Relaxed surfaces of MgNb2O6 (P42/mnm)

Miller indices refer to the conventional cell with roughly a = 4.7 Å, c = 9.2 Å. A slab's termination, or an adsorbate's site, needn't be the most stable one. Unless it was free, the lattice is the bulk crystal's, which may come from another functional.

A (100) slab (6 Mg, 12 Nb and 36 O atoms), relaxed in r2SCAN with the first 24 atoms held:
54
Lattice="4.7281 0 0 0 9.184 0 0 0 28.5102" pbc="T T F"
O 3.833 4.592 11.604
O 3.773 1.61 11.664
O 3.773 7.574 11.664
O 1.409 2.982 12.118
O 1.409 6.202 12.118
O 1.469 0 12.178
Nb 2.364 1.541 13.073
Mg 2.364 4.592 13.073
Nb 2.364 7.643 13.073
O 3.259 0 13.968
O 3.319 2.982 14.028
O 3.319 6.202 14.028
O 0.955 1.61 14.482
O 0.895 4.592 14.542
O 0.955 7.574 14.482
Mg 0 0 15.437
Nb 0 3.051 15.437
Nb 0 6.133 15.437
O 3.833 4.592 16.332
O 3.773 1.61 16.392
O 3.773 7.574 16.392
O 1.409 2.982 16.846
O 1.409 6.202 16.846
O 1.469 0 16.906
O 1.906 2.925 7.301
O 1.906 6.259 7.301
O 1.567 0 7.389
Mg 2.386 4.592 8.335
Nb 2.231 1.524 8.369
Nb 2.231 7.66 8.369
O 3.476 0 9.017
O 3.475 2.961 9.265
O 3.475 6.223 9.265
O 1.007 1.583 9.781
O 0.954 4.592 9.837
O 1.007 7.601 9.781
Mg 4.682 0 10.682
Nb 4.699 3.074 10.714
Nb 4.699 6.11 10.714
Nb 2.335 1.518 17.796
Mg 2.318 4.592 17.828
Nb 2.335 7.666 17.796
O 3.318 0 18.673
O 3.371 3.009 18.729
O 3.371 6.175 18.729
O 1.111 1.631 19.245
O 1.111 7.553 19.245
O 1.112 4.592 19.493
Nb 4.595 3.068 20.141
Nb 4.595 6.116 20.141
Mg 0.022 0 20.175
O 3.931 4.592 21.121
O 4.27 1.667 21.209
O 4.27 7.517 21.209

A (110) slab (8 Mg, 16 Nb and 48 O atoms), relaxed in r2SCAN with the first 30 atoms held:
72
Lattice="6.6866 0 0 0 9.184 0 0 0 27.5108" pbc="T T F"
Mg 0 0 12.084
Nb 3.343 1.541 12.084
O 1.35 1.61 12.084
O 5.336 1.61 12.084
Nb 0 3.051 12.084
O 1.266 4.592 12.084
Mg 3.343 4.592 12.084
O 5.42 4.592 12.084
Nb 0 6.133 12.084
O 1.35 7.574 12.084
Nb 3.343 7.643 12.084
O 5.336 7.574 12.084
O 3.343 0 13.35
O 3.343 2.982 13.434
O 3.343 6.202 13.434
O 0 2.982 14.077
O 0 6.202 14.077
O 0 0 14.161
Mg 3.343 0 15.427
Nb 0 1.541 15.427
O 1.993 1.61 15.427
O 4.694 1.61 15.427
Nb 3.343 3.051 15.427
Mg 0 4.592 15.427
O 2.077 4.592 15.427
O 4.609 4.592 15.427
Nb 3.343 6.133 15.427
Nb 0 7.643 15.427
O 1.993 7.574 15.427
O 4.694 7.574 15.427
O 0 0 7.415
O 0 2.979 7.483
O 0 6.205 7.483
Nb 0 1.555 8.552
O 2.082 1.633 8.559
O 4.605 1.633 8.559
O 2.117 4.592 8.557
O 4.57 4.592 8.557
Nb 0 7.629 8.552
O 2.082 7.551 8.559
O 4.605 7.551 8.559
Mg 0 4.592 8.659
Mg 3.343 0 8.797
Nb 3.343 3.041 8.874
Nb 3.343 6.143 8.874
O 0 0 9.985
O 0 2.969 10.141
O 0 6.215 10.141
O 3.343 3.052 10.729
O 3.343 6.132 10.729
O 3.343 0 10.809
O 0 0 16.701
O 0 3.052 16.782
O 0 6.132 16.782
O 3.343 2.969 17.37
O 3.343 6.215 17.37
O 3.343 0 17.525
Nb 0 3.041 18.636
Nb 0 6.143 18.636
Mg 0 0 18.713
Mg 3.343 4.592 18.851
O 1.262 1.633 18.952
Nb 3.343 1.555 18.958
O 5.425 1.633 18.952
O 1.227 4.592 18.954
O 5.46 4.592 18.954
O 1.262 7.551 18.952
Nb 3.343 7.629 18.958
O 5.425 7.551 18.952
O 3.343 2.979 20.028
O 3.343 6.205 20.028
O 3.343 0 20.096

A (211) slab (10 Mg, 20 Nb and 60 O atoms), relaxed in r2SCAN with the first 38 atoms held:
90
Lattice="10.3296 0 0 4.3284 9.6458 0 0 0 26.8576" pbc="T T F"
O 3.297 3.847 11.225
O 9.197 9.088 11.511
O 8.461 4.069 11.621
Nb 10.618 1.03 11.714
Nb 7.617 5.852 11.714
O 6.657 7.6 11.758
O 6.159 2.562 11.948
O 11.324 2.785 12.343
O 11.822 7.881 12.258
Mg 10.33 4.635 12.399
Mg 7.329 9.458 12.399
O 8.838 1.389 12.539
O 9.336 6.486 12.454
O 4.171 6.708 12.849
O 3.673 1.67 13.039
Nb 2.713 3.418 13.083
Nb 10.042 8.241 13.083
O 12.198 5.201 13.176
O 1.132 0.183 13.286
O 7.033 5.424 13.572
O 6.297 0.405 13.682
Nb 5.453 2.188 13.775
O 4.493 3.936 13.819
Nb 12.782 7.011 13.775
O 8.323 8.544 14.008
O 9.657 4.217 14.319
O 13.488 8.767 14.404
Mg 8.165 0.971 14.459
O 7.171 2.821 14.514
Mg 5.165 5.794 14.459
O 11.002 7.371 14.599
O 2.007 3.044 14.91
Nb 7.877 4.577 15.144
O 5.837 7.652 15.099
Nb 4.877 9.4 15.144
O 10.034 1.537 15.236
O 3.297 6.164 15.346
O 4.869 1.76 15.632
O 1.149 0.77 7.998
O 9.645 4.264 8.17
O 11.935 5.678 8.233
Mg 10.497 2.525 8.453
O 8.126 9.116 8.648
O 4.326 4.492 8.746
O 2.088 2.905 8.902
Nb 2.631 0.974 8.993
Nb 10.132 5.733 9.108
O 10.626 7.843 9.246
Nb 2.713 4.701 9.415
O 4.621 1.61 9.522
O 7.047 3.1 9.478
Nb 9.728 9.485 9.737
O 8.438 6.219 10.009
O 7.199 0.454 10.166
O 9.717 1.897 10.161
O 3.268 6.615 10.181
Mg 5.191 3.444 10.254
Mg 12.453 8.292 10.321
O 11.022 5.034 10.546
O 2.082 0.659 10.764
Nb 7.845 2.361 10.86
O 5.816 5.396 10.908
O 4.141 8.87 10.942
Nb 4.83 7.032 11.153
Nb 7.71 8.269 15.746
O 8.322 6.403 15.904
O 2.32 0.222 16.007
Nb 10.531 3.212 16.019
O 6.02 4.946 16.057
O 7.558 0.69 16.447
Mg 2.975 2.114 16.527
Mg 10.226 6.968 16.461
O 8.739 3.706 16.633
O 11.094 5.164 16.667
O 9.213 8.705 16.72
O 4.105 8.872 16.836
Nb 2.563 5.559 16.974
O 3.635 4.024 17.118
O 1.174 2.574 17.368
O 11.971 7.387 17.42
Nb 5.691 1.345 17.481
Nb 5.439 4.867 17.811
Nb 12.509 9.156 17.879
O 4.039 1.292 18.076
O 6.106 3.147 18.22
O 3.8 6.1 18.349
O 6.233 6.401 18.426
Mg 4.761 7.847 18.489
O 6.633 0.223 18.747
O 13.707 9.028 19.235

A (201) slab (10 Mg, 20 Nb and 60 O atoms), relaxed in r2SCAN with the first 42 atoms held:
90
Lattice="4.7281 0 0 0 18.9668 0 0 0 28.419" pbc="T T F"
O 1.469 7.349 11.625
Nb 0 13.655 11.732
O 3.319 0.882 11.871
O 0.955 18.406 11.969
Nb 2.364 5.634 12.108
O 3.833 11.939 12.215
O 1.409 10.252 12.311
Mg 0 16.609 12.492
O 3.319 4 12.674
O 0.895 2.313 12.77
Nb 2.364 8.618 12.877
O 3.773 14.813 13.016
O 1.409 13.37 13.114
Nb 0 0.597 13.253
O 3.259 6.903 13.359
O 0.955 5.216 13.456
Mg 2.364 11.573 13.637
O 3.773 17.93 13.818
O 1.469 16.243 13.915
Nb 0 3.582 14.021
O 3.319 9.776 14.161
O 0.955 8.334 14.258
Nb 2.364 14.528 14.398
O 3.833 1.867 14.504
O 1.409 0.18 14.601
Mg 0 6.537 14.782
O 3.319 12.894 14.963
O 0.895 11.207 15.06
Nb 2.364 17.513 15.166
O 3.773 4.74 15.305
O 1.409 3.297 15.403
Nb 0 9.491 15.542
O 3.259 15.797 15.649
O 0.955 14.11 15.745
Mg 2.364 1.5 15.927
O 3.773 7.858 16.108
O 1.469 6.171 16.204
Nb 0 12.476 16.311
O 0.955 17.228 16.548
O 3.319 18.67 16.45
Nb 2.364 4.455 16.687
O 3.833 10.761 16.794
O 0.434 0.592 7.377
O 0.749 3.512 8.084
Mg 4.537 17.821 8.211
O 3.426 16.182 8.354
Nb 0.111 1.806 8.681
O 0.461 6.367 8.771
O 3.538 0.283 9.229
O 1.345 17.472 9.431
Nb 0.12 4.752 9.457
O 0.507 9.558 9.601
O 3.604 3.108 9.697
Nb 2.564 15.731 9.901
O 1.305 1.425 10.073
Mg 4.701 7.715 10.219
O 0.807 12.383 10.436
O 3.334 14.124 10.367
Nb 2.29 18.703 10.567
O 3.625 5.882 10.679
O 1.356 4.43 10.827
Nb 0.18 10.673 10.967
O 0.928 15.278 11.052
O 3.318 17.02 11.063
Mg 2.429 2.682 11.33
O 3.649 9.069 11.508
O 1.285 9.04 16.911
Mg 0.065 15.428 17.089
O 0.954 1.09 17.356
O 3.292 2.832 17.367
Nb 2.544 7.437 17.452
O 3.72 13.679 17.592
O 1.26 12.228 17.74
Nb 4.654 18.374 17.852
O 3.171 5.727 17.983
O 0.97 3.986 18.052
Mg 2.337 10.395 18.2
O 3.669 16.685 18.346
Nb 0.2 2.378 18.518
O 1.24 15.002 18.722
O 2.871 8.552 18.818
O 3.709 0.638 18.988
Nb 2.484 13.358 18.962
O 1.174 17.827 19.19
O 2.825 11.743 19.648
Nb 2.475 16.304 19.738
O 1.062 1.928 20.065
Mg 2.172 0.289 20.208
O 3.113 14.597 20.335
O 2.798 17.518 21.042
